Relaxed point defects in AgAuI2 (Ibam)

Each is one defect in a periodic cell, named by the atoms that it adds and removes. Nearby atoms may have rearranged, and its site needn't be the most stable one. Unless it was free, the lattice is the bulk crystal's, which may come from another functional.

One interstitial H atom (Ag12Au12HI24, charge +1), relaxed in r2SCAN+rVV10:
49
Lattice="7.3673 7.4751 -3.4362 -7.3673 7.4751 -3.4362 2.4558 7.4751 10.3085" pbc="T T T"
Ag -0.113 14.71 -4.947
I -1.51 9.711 -3.48
Au -0.072 7.567 -3.417
I 3.665 9.663 -3.445
I 1.226 12.593 -3.382
Au 2.458 14.872 -3.422
Au -5.094 7.517 -3.253
Ag 2.433 7.574 -1.765
Ag 0.031 14.897 -1.768
Ag -2.493 7.515 -1.694
I 6.446 9.682 -0.155
I 1.322 2.434 -0.089
I -1.184 12.716 -0.106
I -1.358 5.328 -0.038
I 3.52 5.451 0.012
Au -0.018 7.54 -0.016
I 1.333 9.741 0
I 3.83 12.797 -0.002
Au 2.426 14.97 -0.022
I -3.675 9.672 0.057
Au 4.885 7.636 0.15
I 0.93 17.078 0.198
Ag -2.443 7.524 1.736
Ag 0.03 14.736 1.694
Ag 4.868 14.983 1.739
Ag 2.38 7.592 1.806
I -3.678 12.721 3.341
Au -2.4 14.963 3.315
I 1.311 5.274 3.44
Au 4.918 7.5 3.395
I 3.63 9.744 3.443
I 6.011 12.752 3.444
I 1.417 20.194 3.439
Au -0.033 7.482 3.49
I -1.334 9.709 3.475
I 1.086 12.714 3.466
Au 2.419 14.934 3.483
I 3.771 17.135 3.478
I -1.405 17.334 3.608
Ag 2.467 7.472 5.063
Ag -0.036 14.916 5.126
Ag 4.947 14.962 5.16
Au 0.017 7.455 6.79
I -1.258 12.818 6.861
I 3.71 12.834 6.857
Au 7.445 14.928 6.853
I 1.459 9.6 6.952
Ag 2.473 7.314 8.518
H 4.82 10.05 8.693

One interstitial H atom (Ag12Au12HI24, charge -1), relaxed in r2SCAN+rVV10:
49
Lattice="7.3673 7.4751 -3.4362 -7.3673 7.4751 -3.4362 2.4558 7.4751 10.3085" pbc="T T T"
Ag -0.175 14.848 -5.014
I 1.197 12.646 -3.646
Au 2.435 14.891 -3.403
I -1.365 9.707 -3.264
I 3.652 9.679 -3.298
Ag 2.358 7.466 -1.888
Ag -2.58 7.477 -1.727
Ag 0.072 14.827 -1.637
I -1.254 12.507 -0.51
I 3.469 5.333 -0.281
I -1.322 5.247 -0.167
I 3.804 12.723 -0.159
Au -2.425 14.856 -0.052
Au 0.01 7.453 -0.037
Au 2.47 14.936 0.015
I 1.379 9.629 0.095
Au 4.888 7.458 0.243
I -3.629 9.636 0.174
I 1.133 17.142 0.244
I 1.046 2.093 0.321
I 6.258 9.666 0.253
Ag -2.391 7.431 1.677
H -1.777 14.89 1.719
Ag 4.912 14.914 1.712
Ag 2.475 7.419 1.811
Ag 0.049 14.928 1.763
I 1.158 12.697 3.2
I 1.292 5.192 3.341
I 6.012 12.695 3.343
I 1.353 20.176 3.296
Au -0.005 7.429 3.446
I -3.795 12.67 3.358
Au 2.497 14.912 3.428
I -1.315 9.654 3.543
Au 7.357 14.895 3.484
Au -2.463 14.959 3.483
I 3.53 9.621 3.575
I 3.845 17.122 3.579
I -1.385 17.366 3.885
Ag 0.03 15.09 4.987
Ag 2.42 7.397 5.191
Ag 4.95 14.917 5.224
I 3.625 12.707 6.662
I -1.021 12.752 6.672
Au -2.434 14.924 6.726
Au 7.408 14.921 6.839
Au 2.364 14.96 6.753
I 1.277 9.661 7.024
Ag 2.532 7.464 8.545

One interstitial H atom (Ag12Au12HI24, atomic moments summing to 0.7 μB), loosely relaxed in r2SCAN+rVV10:
49
Lattice="7.3673 7.4751 -3.4362 -7.3673 7.4751 -3.4362 2.4558 7.4751 10.3085" pbc="T T T"
Ag -0.166 14.89 -5
I 1.211 12.666 -3.646
Au 2.467 14.905 -3.436
I -1.336 9.703 -3.307
I 3.637 9.674 -3.3
Ag 2.363 7.456 -1.873
Ag -2.54 7.459 -1.732
Ag 0.125 14.844 -1.701
I -1.126 12.577 -0.34
I 3.461 5.347 -0.169
I -1.315 5.233 -0.102
I 3.799 12.725 -0.115
Au -2.395 14.863 -0.071
Au -0.001 7.455 -0.03
I 1.379 9.635 0.047
Au 2.48 14.944 0.004
I -3.628 9.67 0.101
I 1.041 2.081 0.205
I 6.265 9.67 0.221
I 1.104 17.125 0.223
Au 4.911 7.472 0.272
Ag -2.426 7.446 1.66
H -1.992 14.895 1.709
Ag 0.012 14.928 1.746
Ag 4.917 14.911 1.711
Ag 2.422 7.457 1.773
I 1.11 12.709 3.208
I 1.325 5.229 3.365
Au -0.031 7.431 3.408
I -3.792 12.711 3.364
I 5.988 12.697 3.382
Au 2.494 14.893 3.419
I 1.35 20.183 3.39
I -1.355 9.65 3.491
I 3.541 9.6 3.541
Au 7.324 14.903 3.524
Au -2.428 14.958 3.502
I 3.839 17.101 3.563
I -1.209 17.278 3.736
Ag 0.084 15.025 5.038
Ag 2.331 7.423 5.198
Ag 4.919 14.907 5.263
I -1.022 12.742 6.696
I 3.648 12.678 6.713
Au -2.413 14.915 6.669
Au 2.39 14.934 6.805
Au 7.39 14.92 6.861
I 1.298 9.637 6.974
Ag 2.471 7.424 8.567
